Relaxed structures from a DFT study of interstitial H in amorphous Ga-Zn oxide (Ga:Zn = 2:1)

They can include metastable forms and reference structures, such as a clean host or a free molecule. Learned potentials proposed many of the starting structures, and made any amorphous part.

A periodic cell (Ga48HO96Zn24, charge +1), relaxed in r2SCAN:
169
Lattice="12.7882 0 0 0 12.7882 0 0 0 12.7882" pbc="T T T"
O 8.492 10.559 0.069
Ga 5.675 3.457 0.179
O 8.875 6.327 0.156
Ga 2.337 7.665 0.173
O 5.981 5.326 0.326
O 12.748 1.563 0.391
Zn 5.121 9.093 0.545
O 7.071 2.34 0.601
O 0.989 6.427 0.605
Zn 7.107 6.988 0.61
O 11.14 11.956 0.563
O 3.658 0.705 0.791
H 0.75 1.99 0.802
Ga 0.042 12.533 0.988
O 4.066 7.488 1.105
Ga 11.822 3.292 1.195
Zn 2.051 4.732 1.236
O 1.559 9.038 1.249
O 10.921 9.059 1.247
Ga 4.316 11.838 1.338
O 8.003 0.058 1.386
O 5.788 10.723 1.506
Zn 9.966 0.343 1.581
Zn 12.581 8.124 1.586
Ga 7.568 11.042 1.583
O 10.419 2.187 1.832
Ga 9.543 5.887 1.78
O 4.923 3.318 1.901
O 0.783 3.446 1.881
O 10.865 4.66 2.015
Ga 7.007 1.393 2.215
Ga 3.973 1.791 2.277
O 7.457 7.846 2.328
O 8.223 4.729 2.423
Zn 6.333 4.574 2.531
Zn 9.332 8.81 2.479
O 5.401 0.596 2.692
O 2.624 5.683 2.804
Zn 2.503 9.528 2.834
O 3.242 11.443 2.78
O 0.416 12.533 2.788
Ga 9.437 3.382 2.86
Ga 4.03 6.85 2.865
O 9.934 7.085 3.115
O 8.398 10.38 3.08
O 5.514 5.997 3.444
O 0.14 7.391 3.414
O 10.245 12.474 3.434
O 7.929 2.316 3.5
O 2.732 1.969 3.597
O 3.901 8.529 3.615
Zn 0.933 3.018 3.772
Ga 6.898 7.175 3.923
Ga 1.876 12.01 3.871
Ga 11.876 0.047 4.101
Ga 1.358 6.132 4.056
O 1.376 10.254 4.212
Ga 11.311 7.38 4.277
O 12.288 1.809 4.413
Ga 8.925 11.575 4.374
Zn 5.542 12.429 4.378
O 7.479 12.726 4.587
O 9.844 3.64 4.716
O 0.43 4.689 4.729
O 10.985 9.173 4.661
O 7.735 6.009 5.115
Ga 12.655 9.928 5.135
Ga 8.191 1.526 5.186
Ga 4.581 9.038 5.226
O 5.183 10.8 5.268
Ga 3.124 1.653 5.411
O 2.567 6.629 5.351
O 6.055 7.951 5.398
O 1.971 0.158 5.475
Ga 9.331 5.272 5.467
O 12.287 11.741 5.548
O 4.873 1.105 5.611
Ga 11.043 2.445 5.568
O 10.984 6.143 5.598
O 9.828 1.103 5.947
O 9.329 11.142 6.086
Zn 3.1 4.995 6.215
O 2.594 3.14 6.286
Ga 12.398 5.081 6.415
O 0.137 8.659 6.438
Zn 10.123 9.413 6.435
Zn 6.304 6.259 6.514
O 7.404 2.406 6.656
O 3.527 8.997 6.774
O 11.819 3.353 6.921
Zn 1.904 7.564 6.93
Ga 5.55 11.153 7.028
Ga 0.785 12.661 7.004
Ga 5.9 1.375 7.123
O 4.846 5.143 7.131
Ga 10.339 12.306 7.237
O 9.036 5.004 7.293
O 1.229 5.481 7.374
O 9.258 7.984 7.416
O 11.921 0.65 7.5
O 6.622 12.511 7.578
O 6.193 9.636 7.799
O 1.095 11.027 7.831
O 3.91 11.641 7.778
O 11.033 10.562 7.934
Ga 8.408 3.407 7.957
Ga 2.744 10.18 8.039
O 1.927 0.982 8.138
Zn 2.062 2.93 8.146
Ga 12.667 9.509 8.082
O 11.609 5.791 8.186
Zn 4.889 8.249 8.242
Ga 7.691 8.64 8.176
Ga 9.922 6.421 8.269
O 6.656 7.104 8.352
O 4.791 1.731 8.537
Ga 11.729 2.23 8.533
O 1.508 8.657 8.646
O 3.487 7.007 8.733
Ga 3.537 0.367 8.778
O 9.842 2.545 8.798
O 9.357 12.5 8.831
Ga 4.305 5.362 8.875
Ga 0.396 5.283 9.006
O 7.189 3.775 9.226
O 0.286 3.417 9.323
O 11.512 8.535 9.28
Zn 7.427 11.883 9.286
O 3.062 4.075 9.384
O 8.372 9.882 9.422
Ga 10.255 9.899 9.617
Zn 7.166 5.672 9.694
O 3.732 9.643 9.667
Ga 9.192 1.206 9.9
Zn 6.052 2.377 9.944
O 9.042 6.302 9.909
Ga 2.63 8.062 10.053
O 11.981 1.299 10.242
O 7.355 0.96 10.318
O 5.35 5.507 10.403
O 0.882 6.181 10.482
O 3.672 12.505 10.493
Zn 12.577 8.055 10.728
Ga 4.537 10.89 10.822
O 6.371 10.93 10.771
O 11.047 10.79 11.031
Ga 0.185 2.538 11.117
Ga 3.261 3.494 11.11
Zn 11.212 12.667 11.31
O 1.972 2.237 11.395
O 1.42 8.732 11.44
O 9.444 8.805 11.398
Ga 7.644 9.624 11.395
O 4.921 2.756 11.468
Ga 9.709 7.001 11.482
O 3.518 7.391 11.532
O 9.669 1.013 11.656
Zn 2.62 0.494 11.936
O 11.475 6.927 11.916
Ga 12.784 5.67 12.036
Ga 4.608 6.021 12.041
O 12.253 3.925 12.18
O 6.496 8.364 12.151
Zn 7.855 0.975 12.261
O 3.25 4.733 12.479
Zn 1.829 10.305 12.466
O 1.212 12.041 12.501
O 3.854 10.585 12.587
Ga 10.359 10.162 12.672

A periodic cell (Ga48HO96Zn24, charge +1), relaxed in HSE06:
169
Lattice="12.7882 0 0 0 12.7882 0 0 0 12.7882" pbc="T T T"
O 8.488 10.563 0.073
Ga 5.673 3.463 0.184
O 8.874 6.326 0.157
Ga 2.333 7.658 0.175
O 5.963 5.33 0.311
O 12.752 1.564 0.392
Zn 5.121 9.1 0.535
O 7.067 2.348 0.605
O 0.994 6.413 0.588
Zn 7.102 6.983 0.605
O 11.148 11.968 0.566
O 3.669 0.703 0.797
H 0.732 2.012 0.815
Ga 0.046 12.542 0.993
O 4.045 7.522 1.122
Ga 11.808 3.29 1.185
Zn 2.042 4.74 1.24
O 1.555 9.033 1.247
O 10.918 9.078 1.244
Ga 4.311 11.834 1.338
O 8.004 0.065 1.386
O 5.788 10.736 1.501
Zn 9.969 0.338 1.601
Zn 12.578 8.154 1.603
Ga 7.565 11.053 1.582
O 10.416 2.187 1.833
Ga 9.529 5.882 1.782
O 4.934 3.307 1.905
O 0.77 3.439 1.866
O 10.844 4.65 1.998
Ga 7.006 1.395 2.21
Ga 3.981 1.784 2.281
O 7.462 7.834 2.331
O 8.216 4.722 2.426
Zn 9.322 8.809 2.465
Zn 6.325 4.557 2.565
O 5.408 0.6 2.698
O 2.62 5.694 2.807
Zn 2.508 9.528 2.832
O 3.234 11.446 2.776
O 0.417 12.536 2.791
Ga 9.434 3.38 2.854
Ga 4.025 6.859 2.863
O 9.942 7.087 3.097
O 8.4 10.39 3.073
O 5.509 6.005 3.433
O 0.13 7.381 3.416
O 10.254 12.469 3.446
O 7.928 2.31 3.498
O 2.742 1.982 3.595
O 3.885 8.521 3.639
Zn 0.922 3.016 3.758
Ga 6.897 7.169 3.92
Ga 1.868 12 3.871
Ga 11.884 0.044 4.108
Ga 1.353 6.133 4.058
O 1.36 10.25 4.194
Ga 11.302 7.37 4.272
O 12.283 1.805 4.416
Ga 8.929 11.573 4.375
Zn 5.555 12.433 4.389
O 7.49 12.724 4.593
O 9.84 3.637 4.709
O 0.432 4.688 4.726
O 10.999 9.156 4.682
O 7.738 6.005 5.108
Ga 12.66 9.924 5.142
Ga 8.194 1.525 5.183
Ga 4.59 9.039 5.232
O 5.187 10.798 5.276
Ga 3.124 1.652 5.403
O 2.547 6.623 5.36
O 6.058 7.948 5.389
O 1.973 0.158 5.466
Ga 9.328 5.262 5.465
O 12.307 11.738 5.544
O 4.868 1.103 5.614
Ga 11.04 2.444 5.563
O 10.98 6.128 5.585
O 9.827 1.109 5.946
O 9.348 11.144 6.08
Zn 3.104 4.991 6.204
O 2.604 3.136 6.282
Ga 12.395 5.073 6.407
Zn 10.132 9.414 6.447
Zn 6.308 6.264 6.513
O 0.154 8.681 6.457
O 7.402 2.395 6.653
O 3.543 9 6.782
O 11.81 3.351 6.915
Zn 1.903 7.57 6.938
Ga 5.55 11.143 7.033
Ga 0.791 12.66 7.003
Ga 5.899 1.364 7.118
O 4.84 5.157 7.13
Ga 10.338 12.307 7.24
O 9.024 4.995 7.288
O 1.208 5.478 7.377
O 9.261 7.983 7.429
O 11.924 0.647 7.493
O 6.615 12.504 7.577
O 6.209 9.632 7.794
O 1.108 11.037 7.841
O 3.916 11.634 7.788
Ga 8.404 3.397 7.95
O 11.036 10.57 7.937
Ga 2.751 10.176 8.045
O 1.938 0.98 8.128
Zn 2.063 2.929 8.139
Ga 12.682 9.531 8.095
O 11.59 5.79 8.18
Zn 4.898 8.251 8.248
Ga 7.698 8.638 8.187
Ga 9.903 6.407 8.268
O 6.663 7.106 8.351
O 4.799 1.715 8.535
Ga 11.723 2.224 8.527
O 3.49 7.012 8.746
O 1.527 8.675 8.657
Ga 3.539 0.362 8.776
O 9.838 2.539 8.785
O 9.355 12.506 8.828
Ga 4.292 5.363 8.868
Ga 0.367 5.275 8.999
O 7.196 3.766 9.221
O 0.276 3.413 9.313
O 11.541 8.574 9.295
Zn 7.429 11.89 9.286
O 3.07 4.064 9.383
O 8.383 9.871 9.431
Ga 10.263 9.911 9.619
Zn 7.168 5.661 9.686
O 3.749 9.647 9.674
Ga 9.19 1.21 9.893
Zn 6.05 2.374 9.945
O 9.043 6.304 9.914
Ga 2.653 8.078 10.061
O 11.982 1.302 10.235
O 7.362 0.964 10.319
O 5.346 5.502 10.384
O 0.853 6.161 10.476
O 3.672 12.506 10.491
Zn 12.595 8.029 10.725
Ga 4.545 10.901 10.822
O 6.376 10.928 10.765
O 11.02 10.809 11.037
Ga 0.183 2.539 11.106
Ga 3.259 3.483 11.107
Zn 11.207 12.683 11.324
O 1.966 2.233 11.384
O 1.436 8.723 11.442
O 9.441 8.805 11.412
Ga 7.649 9.628 11.4
O 4.924 2.768 11.471
Ga 9.706 7.005 11.488
O 3.521 7.377 11.541
O 9.671 1.041 11.643
Zn 2.617 0.493 11.942
O 11.47 6.92 11.911
Ga 12.771 5.662 12.036
Ga 4.598 5.994 12.013
O 12.247 3.917 12.174
O 6.504 8.374 12.156
Zn 7.868 1.001 12.261
O 3.248 4.719 12.474
Zn 1.835 10.299 12.47
O 1.217 12.035 12.519
O 3.86 10.595 12.582
Ga 10.351 10.171 12.67

A periodic cell (Ga48HO96Zn24, charge +1), relaxed in r2SCAN:
169
Lattice="12.7882 0 0 0 12.7882 0 0 0 12.7882" pbc="T T T"
O 12.482 1.518 0.149
O 8.889 6.308 0.139
O 8.498 10.578 0.073
Ga 5.633 3.428 0.181
Ga 2.339 7.66 0.164
O 6.002 5.299 0.354
Zn 5.126 9.101 0.537
O 7.051 2.335 0.624
O 1.003 6.418 0.6
Zn 7.128 6.998 0.584
O 11.136 11.927 0.641
O 3.698 0.708 0.787
Ga 0.042 12.671 0.946
Ga 11.958 3.102 1.06
O 4.1 7.46 1.081
Zn 2.046 4.706 1.236
O 1.583 9.022 1.259
O 10.924 9.03 1.25
Ga 4.329 11.835 1.346
O 8.003 0.072 1.415
Zn 9.976 0.411 1.544
O 5.804 10.719 1.523
Zn 12.601 8.135 1.584
Ga 7.588 11.045 1.592
O 11.153 4.897 1.688
O 10.408 2.313 1.843
Ga 9.558 5.907 1.765
O 4.932 3.301 1.92
O 0.737 3.515 1.946
Ga 6.951 1.37 2.223
Ga 3.949 1.79 2.285
H 11.809 5.225 2.319
O 7.543 7.779 2.334
Zn 6.374 4.606 2.444
O 8.323 4.676 2.373
Zn 9.379 8.784 2.505
O 5.365 0.575 2.717
O 2.642 5.675 2.8
Ga 4.05 6.835 2.847
Zn 2.524 9.533 2.842
O 3.245 11.445 2.784
O 0.412 12.605 2.759
Ga 9.309 3.25 2.949
O 9.996 7.024 3.14
O 8.435 10.366 3.074
O 5.548 5.99 3.406
O 0.134 7.325 3.395
O 10.205 12.58 3.436
O 2.721 1.973 3.612
O 7.827 2.289 3.566
O 3.914 8.511 3.608
Zn 0.925 3.002 3.792
Ga 1.853 12.031 3.835
Ga 6.912 7.164 3.928
Ga 11.87 0.06 4.074
Ga 1.397 6.117 4.074
O 1.336 10.271 4.158
Ga 11.345 7.401 4.329
O 12.272 1.815 4.43
Ga 8.936 11.581 4.357
Zn 5.501 12.402 4.393
O 7.448 12.677 4.595
O 9.896 3.683 4.674
O 0.401 4.705 4.724
O 10.975 9.185 4.653
O 7.736 5.977 5.104
Ga 12.649 9.948 5.134
Ga 4.582 9.011 5.234
Ga 8.116 1.458 5.253
O 5.177 10.773 5.282
Ga 3.108 1.647 5.428
O 2.597 6.614 5.366
O 6.062 7.93 5.396
O 1.96 0.148 5.46
Ga 9.345 5.285 5.479
O 12.27 11.751 5.519
O 4.855 1.091 5.626
Ga 11.026 2.436 5.583
O 10.987 6.165 5.638
O 9.781 1.132 5.972
O 9.347 11.162 6.071
O 2.576 3.132 6.307
Zn 3.111 4.978 6.253
Ga 12.401 5.09 6.434
O 0.129 8.657 6.417
Zn 10.115 9.429 6.447
Zn 6.317 6.248 6.529
O 7.361 2.404 6.683
O 3.528 8.981 6.776
O 11.78 3.379 6.919
Zn 1.918 7.539 6.952
Ga 5.551 11.141 7.038
Ga 0.778 12.663 6.989
Ga 5.86 1.368 7.15
O 4.863 5.134 7.153
Ga 10.342 12.32 7.241
O 9.035 4.997 7.297
O 11.915 0.678 7.446
O 1.23 5.498 7.379
O 9.26 7.98 7.408
O 6.616 12.51 7.578
O 6.206 9.628 7.803
O 1.093 11.018 7.796
O 3.911 11.629 7.787
O 11.037 10.579 7.927
Ga 8.396 3.403 7.973
Ga 2.743 10.171 8.035
O 1.927 0.961 8.122
Ga 12.665 9.509 8.07
Zn 2.039 2.913 8.178
O 11.618 5.796 8.214
Ga 7.705 8.637 8.195
Ga 9.929 6.419 8.272
Zn 4.896 8.253 8.264
O 6.664 7.103 8.362
Ga 11.73 2.248 8.528
O 4.766 1.721 8.566
O 1.508 8.659 8.64
O 3.491 7.001 8.731
Ga 3.518 0.347 8.799
O 9.829 2.545 8.799
O 9.357 12.499 8.834
Ga 4.323 5.365 8.9
Ga 0.409 5.256 9.024
O 7.175 3.788 9.232
O 0.312 3.395 9.296
O 11.517 8.572 9.289
Zn 7.429 11.893 9.292
O 3.07 4.087 9.386
O 8.389 9.889 9.428
Ga 10.275 9.951 9.637
Zn 7.173 5.68 9.715
O 3.741 9.622 9.666
Ga 9.225 1.198 9.919
Zn 6.057 2.375 9.945
O 9.044 6.322 9.911
Ga 2.622 8.046 10.052
O 11.932 1.284 10.176
O 7.365 0.962 10.313
O 5.361 5.521 10.436
O 0.898 6.202 10.472
O 3.668 12.478 10.504
Zn 12.592 8.058 10.719
Ga 4.539 10.873 10.825
O 6.375 10.927 10.774
Ga 3.246 3.476 11.101
O 11.042 10.841 11.059
Ga 0.168 2.411 11.185
O 1.988 2.185 11.305
O 1.431 8.746 11.445
O 9.457 8.821 11.418
Ga 7.666 9.637 11.4
Zn 11.233 12.728 11.412
O 4.913 2.738 11.458
Ga 9.729 7.02 11.477
O 3.506 7.359 11.526
O 9.641 1.022 11.695
O 11.492 6.935 11.901
Zn 2.634 0.498 11.957
Ga 0.003 5.666 12.028
O 12.302 3.924 12.111
Ga 4.608 6.012 12.079
O 6.511 8.374 12.155
Zn 7.82 0.979 12.259
O 3.276 4.689 12.503
Zn 1.819 10.314 12.491
O 1.234 12.055 12.532
O 3.864 10.573 12.599
Ga 10.377 10.195 12.705

A periodic cell (Ga48HO96Zn24, charge +1), relaxed in HSE06:
169
Lattice="12.7882 0 0 0 12.7882 0 0 0 12.7882" pbc="T T T"
O 12.481 1.512 0.143
O 8.885 6.308 0.138
O 8.493 10.582 0.08
Ga 5.627 3.429 0.183
Ga 2.336 7.652 0.168
O 5.984 5.301 0.346
Zn 5.125 9.107 0.531
O 7.046 2.341 0.625
O 1.009 6.402 0.583
Zn 7.123 6.997 0.58
O 11.137 11.937 0.647
O 3.707 0.705 0.793
Ga 11.952 3.094 1.049
Ga 0.042 12.671 0.95
O 4.076 7.497 1.1
Zn 2.04 4.715 1.241
O 10.92 9.053 1.249
O 1.577 9.018 1.257
Ga 4.322 11.832 1.346
O 8.003 0.08 1.415
O 5.803 10.733 1.52
Zn 9.977 0.406 1.57
Zn 12.596 8.171 1.606
Ga 7.583 11.057 1.593
O 11.139 4.887 1.679
O 10.409 2.313 1.847
Ga 9.55 5.898 1.759
O 4.94 3.289 1.921
O 0.724 3.514 1.935
Ga 6.949 1.374 2.217
Ga 3.956 1.782 2.291
H 11.798 5.216 2.3
O 7.541 7.772 2.337
O 8.319 4.67 2.372
Zn 6.364 4.601 2.455
Zn 9.365 8.785 2.487
O 5.373 0.58 2.724
O 2.638 5.686 2.804
Ga 4.043 6.847 2.847
Zn 2.525 9.533 2.841
O 3.234 11.448 2.779
O 0.41 12.612 2.762
Ga 9.307 3.248 2.945
O 10 7.028 3.114
O 8.434 10.376 3.07
O 5.543 6 3.394
O 0.124 7.319 3.397
O 10.214 12.57 3.451
O 2.729 1.983 3.61
O 7.835 2.278 3.56
O 3.895 8.506 3.634
Zn 0.913 3.001 3.778
Ga 1.843 12.022 3.834
Ga 6.91 7.159 3.926
Ga 11.876 0.057 4.083
Ga 1.39 6.119 4.074
O 1.316 10.269 4.137
Ga 11.331 7.389 4.318
O 12.267 1.812 4.433
Ga 8.939 11.578 4.361
Zn 5.515 12.407 4.405
O 7.46 12.676 4.606
O 9.887 3.676 4.672
O 0.404 4.706 4.722
O 10.99 9.166 4.674
O 7.741 5.977 5.097
Ga 12.654 9.943 5.141
Ga 8.124 1.458 5.249
Ga 4.59 9.013 5.239
O 5.18 10.772 5.289
Ga 3.106 1.647 5.421
O 2.576 6.609 5.374
O 6.064 7.928 5.387
O 1.959 0.149 5.45
Ga 9.34 5.274 5.478
O 12.289 11.746 5.517
O 4.848 1.09 5.629
Ga 11.024 2.437 5.579
O 10.982 6.149 5.62
O 9.783 1.136 5.97
O 9.366 11.162 6.067
Zn 3.119 4.975 6.239
O 2.586 3.13 6.302
Ga 12.398 5.084 6.425
O 0.147 8.682 6.44
Zn 6.321 6.253 6.527
Zn 10.127 9.428 6.46
O 7.361 2.392 6.68
O 3.544 8.984 6.785
O 11.773 3.378 6.914
Zn 1.914 7.542 6.962
Ga 5.552 11.13 7.043
Ga 0.786 12.663 6.99
Ga 5.86 1.357 7.144
O 4.858 5.148 7.152
Ga 10.345 12.319 7.245
O 9.022 4.99 7.292
O 11.919 0.675 7.442
O 1.209 5.497 7.382
O 9.265 7.979 7.422
O 6.609 12.503 7.576
O 6.223 9.624 7.798
O 1.108 11.029 7.811
O 3.919 11.621 7.798
O 11.042 10.587 7.932
Ga 8.393 3.393 7.965
Ga 2.751 10.166 8.042
O 1.94 0.96 8.111
Ga 12.683 9.532 8.086
Zn 2.038 2.914 8.17
O 11.599 5.797 8.204
Ga 7.714 8.636 8.206
Ga 9.911 6.406 8.272
Zn 4.906 8.254 8.27
O 6.672 7.105 8.361
Ga 11.726 2.243 8.522
O 4.777 1.704 8.563
O 3.497 7.006 8.745
O 1.528 8.675 8.653
Ga 3.522 0.343 8.796
O 9.826 2.539 8.786
O 9.357 12.505 8.83
Ga 4.311 5.365 8.894
Ga 0.38 5.248 9.016
O 7.182 3.779 9.227
O 0.304 3.391 9.283
O 11.547 8.614 9.309
Zn 7.431 11.9 9.29
O 3.079 4.075 9.386
O 8.401 9.879 9.438
Ga 10.284 9.966 9.639
Zn 7.176 5.67 9.707
O 3.759 9.627 9.674
Ga 9.223 1.203 9.911
Zn 6.056 2.371 9.943
O 9.046 6.323 9.915
Ga 2.648 8.062 10.062
O 11.933 1.288 10.168
O 7.372 0.967 10.313
O 5.36 5.513 10.418
O 0.868 6.18 10.468
O 3.667 12.479 10.501
Zn 12.61 8.03 10.716
Ga 4.548 10.884 10.826
O 6.381 10.924 10.767
Ga 3.243 3.464 11.098
O 11.014 10.863 11.067
Ga 0.164 2.409 11.18
O 1.982 2.182 11.303
O 1.448 8.735 11.448
O 9.452 8.822 11.434
Ga 7.67 9.642 11.406
Zn 11.227 12.748 11.424
O 4.915 2.746 11.459
Ga 9.727 7.026 11.481
O 3.508 7.341 11.537
O 9.644 1.054 11.679
O 11.486 6.929 11.898
Zn 2.632 0.495 11.962
Ga 12.777 5.657 12.029
O 12.296 3.915 12.107
Ga 4.6 5.983 12.051
O 6.517 8.385 12.161
Zn 7.835 1.006 12.257
O 3.279 4.671 12.5
Zn 1.826 10.309 12.493
O 3.871 10.584 12.595
O 1.239 12.05 12.551
Ga 10.367 10.208 12.705

A periodic cell (Ga48HO96Zn24, charge +1), relaxed in r2SCAN:
169
Lattice="12.7882 0 0 0 12.7882 0 0 0 12.7882" pbc="T T T"
O 12.489 1.488 0.086
O 8.507 10.532 0.071
Ga 5.76 3.46 0.152
O 9.021 6.252 0.221
Ga 2.338 7.636 0.167
O 6.069 5.314 0.327
Zn 5.166 9.02 0.504
O 7.113 2.304 0.613
O 1.016 6.391 0.641
Zn 7.248 6.941 0.63
O 11.176 11.874 0.617
O 3.839 0.634 0.688
Ga 0.049 12.668 0.928
Ga 11.925 3.031 1.048
O 4.12 7.387 1.067
O 10.935 9.022 1.244
Zn 2.018 4.676 1.302
O 1.607 9.005 1.257
Ga 4.321 11.731 1.276
O 8.013 12.784 1.376
O 5.797 10.64 1.515
Zn 9.973 0.249 1.578
Zn 12.607 8.174 1.632
Ga 7.577 10.977 1.591
O 10.433 2.093 1.834
Ga 9.761 5.747 1.805
O 4.984 3.341 1.87
O 0.826 3.297 1.981
Ga 4.157 1.743 2.121
O 11.097 4.486 2.113
Ga 7.09 1.349 2.228
O 8.374 4.647 2.415
O 7.514 7.812 2.355
Zn 6.466 4.578 2.486
Zn 9.372 8.735 2.48
O 5.48 0.585 2.707
O 3.246 11.454 2.75
O 0.405 12.686 2.749
Ga 4.068 6.793 2.838
Zn 2.525 9.527 2.85
Ga 9.506 3.261 2.921
O 2.611 5.683 2.851
H 2.026 2.315 3.043
O 10.064 7.009 3.092
O 8.432 10.329 3.077
O 2.839 1.893 3.426
O 5.561 5.952 3.405
O 7.963 2.274 3.544
O 0.183 7.495 3.471
O 10.215 12.483 3.469
Zn 12.635 3.643 3.59
O 3.907 8.481 3.591
Ga 1.837 12.041 3.784
Ga 6.902 7.158 3.934
Ga 11.858 0.131 4.062
Ga 1.422 6.268 4.123
O 1.317 10.299 4.126
Ga 11.347 7.391 4.34
O 12.136 1.92 4.417
Ga 8.914 11.532 4.378
Zn 5.497 12.406 4.375
O 7.444 12.669 4.589
O 10.957 9.185 4.668
O 9.905 3.653 4.758
O 0.296 4.979 4.813
O 7.718 5.98 5.122
Ga 12.63 9.964 5.109
Ga 8.112 1.463 5.23
Ga 4.565 8.999 5.22
O 5.159 10.769 5.252
O 1.917 0.218 5.379
Ga 3.048 1.696 5.393
O 2.647 6.66 5.414
O 6.043 7.924 5.399
Ga 9.315 5.264 5.491
O 12.282 11.793 5.497
O 4.799 1.128 5.568
Ga 10.98 2.384 5.742
O 10.893 6.242 5.711
O 9.728 1.077 6.022
O 9.295 11.118 6.098
Zn 3.135 5.005 6.247
O 2.579 3.179 6.279
O 0.142 8.691 6.41
Ga 12.314 5.19 6.535
Zn 6.312 6.258 6.547
Zn 10.108 9.401 6.451
O 7.333 2.414 6.656
O 3.534 9 6.776
Ga 0.749 12.686 6.946
O 11.784 3.422 6.974
Zn 1.929 7.54 7.007
Ga 5.538 11.141 7.007
Ga 5.82 1.383 7.101
O 4.865 5.139 7.177
Ga 10.297 12.311 7.232
O 9.008 4.995 7.321
O 11.886 0.732 7.401
O 1.205 5.536 7.409
O 9.246 7.987 7.453
O 6.578 12.528 7.554
O 3.894 11.641 7.746
O 6.205 9.652 7.809
O 1.088 11.055 7.777
O 11.036 10.599 7.915
Ga 8.356 3.4 7.975
Ga 2.731 10.188 8.021
O 1.921 0.987 8.063
Ga 12.667 9.54 8.056
Zn 2.06 2.936 8.168
Ga 7.689 8.646 8.213
O 11.596 5.818 8.291
Ga 9.886 6.413 8.3
Zn 4.885 8.27 8.265
O 6.644 7.116 8.384
O 4.74 1.732 8.534
Ga 11.73 2.266 8.562
O 1.506 8.697 8.649
O 3.469 7.012 8.727
Ga 3.501 0.351 8.763
O 9.804 2.53 8.781
O 9.323 12.473 8.825
Ga 4.312 5.381 8.918
Ga 0.425 5.262 9.059
O 7.145 3.783 9.245
O 0.323 3.41 9.333
O 11.529 8.595 9.274
Zn 7.391 11.874 9.277
O 3.069 4.091 9.403
O 8.386 9.879 9.455
O 3.741 9.625 9.643
Ga 10.275 9.96 9.617
Zn 7.145 5.68 9.747
Ga 9.179 1.182 9.887
Zn 6.027 2.352 9.931
O 9.022 6.295 9.95
Ga 2.616 8.057 10.059
O 11.97 1.28 10.164
O 7.329 0.935 10.304
O 5.335 5.537 10.459
O 0.944 6.211 10.491
O 3.662 12.462 10.463
Zn 12.574 8.059 10.711
Ga 4.542 10.86 10.803
O 6.374 10.894 10.78
O 11.033 10.847 11.04
Ga 3.268 3.511 11.136
Ga 0.198 2.414 11.186
O 2.022 2.199 11.327
O 1.412 8.732 11.448
O 9.488 8.783 11.42
Ga 7.685 9.598 11.397
Zn 11.225 12.738 11.4
O 4.94 2.773 11.474
Ga 9.748 6.981 11.508
O 3.524 7.395 11.531
O 9.634 1.013 11.644
Zn 2.662 0.497 11.926
O 11.521 6.902 11.888
Ga 0.054 5.663 12.038
Ga 4.615 6.036 12.13
Zn 7.831 0.919 12.248
O 12.333 3.926 12.16
O 6.579 8.298 12.165
O 3.25 4.727 12.534
Zn 1.814 10.291 12.48
O 3.873 10.505 12.566
O 1.315 12.052 12.593
Ga 10.39 10.16 12.681
